Relaxed crystal structures

Bi3O5 (C2/m), relaxed in r2SCAN+rVV10:
{"group": "C2/m", "cell": {"a": 11.586, "b": 5.571, "c": 4.201, "beta": 110.66}, "sites": [["Bi", "2a", 0, 0, 0], ["Bi", "4i", 0.3206, 0, 0.292], ["O", "2c", 0, 0, 0.5], ["O", "8j", 0.1654, 0.2519, 0.1556]]}

YNiBi (F-43m), relaxed in PBEsol:
{"group": "F-43m", "cell": {"a": 6.39}, "sites": [["Y", "4a", 0, 0, 0], ["Ni", "4c", 0.25, 0.25, 0.25], ["Bi", "4b", 0.5, 0.5, 0.5]]}

Bi3SbO7 (P-1), relaxed in r2SCAN+rVV10:
{"group": "P-1", "cell": {"a": 6.607, "b": 6.949, "c": 7.613, "alpha": 73.59, "beta": 89.41, "gamma": 76.27}, "sites": [["Bi", "2i", 0.2599, 0.5353, 0.3722], ["Bi", "2i", 0.2639, 0.49, 0.8799], ["Bi", "2i", 0.4825, 0.0109, 0.2552], ["Sb", "1a", 0, 0, 0], ["Sb", "1b", 0, 0, 0.5], ["O", "2i", 0.0943, 0.926, 0.2691], ["O", "2i", 0.1129, 0.6999, 0.6193], ["O", "2i", 0.1027, 0.6974, 0.0343], ["O", "2i", 0.2735, 0.0633, 0.5232], ["O", "2i", 0.2791, 0.0424, 0.9454], ["O", "2i", 0.4691, 0.378, 0.1826], ["O", "2i", 0.4728, 0.339, 0.6359]]}

Bi3SbO7 (P-1), relaxed in r2SCANh:
{"group": "P-1", "cell": {"a": 6.63, "b": 7.05, "c": 7.59, "alpha": 73.32, "beta": 89.09, "gamma": 75.54}, "sites": [["Bi", "2i", 0.2618, 0.5461, 0.3652], ["Bi", "2i", 0.2644, 0.4987, 0.8769], ["Bi", "2i", 0.4908, 0.0079, 0.2561], ["Sb", "1a", 0, 0, 0], ["Sb", "1b", 0, 0, 0.5], ["O", "2i", 0.0938, 0.9287, 0.2686], ["O", "2i", 0.1106, 0.7042, 0.6202], ["O", "2i", 0.1202, 0.7039, 0.0359], ["O", "2i", 0.274, 0.0543, 0.5252], ["O", "2i", 0.2715, 0.0527, 0.9399], ["O", "2i", 0.4718, 0.3786, 0.1857], ["O", "2i", 0.473, 0.3368, 0.6377]]}
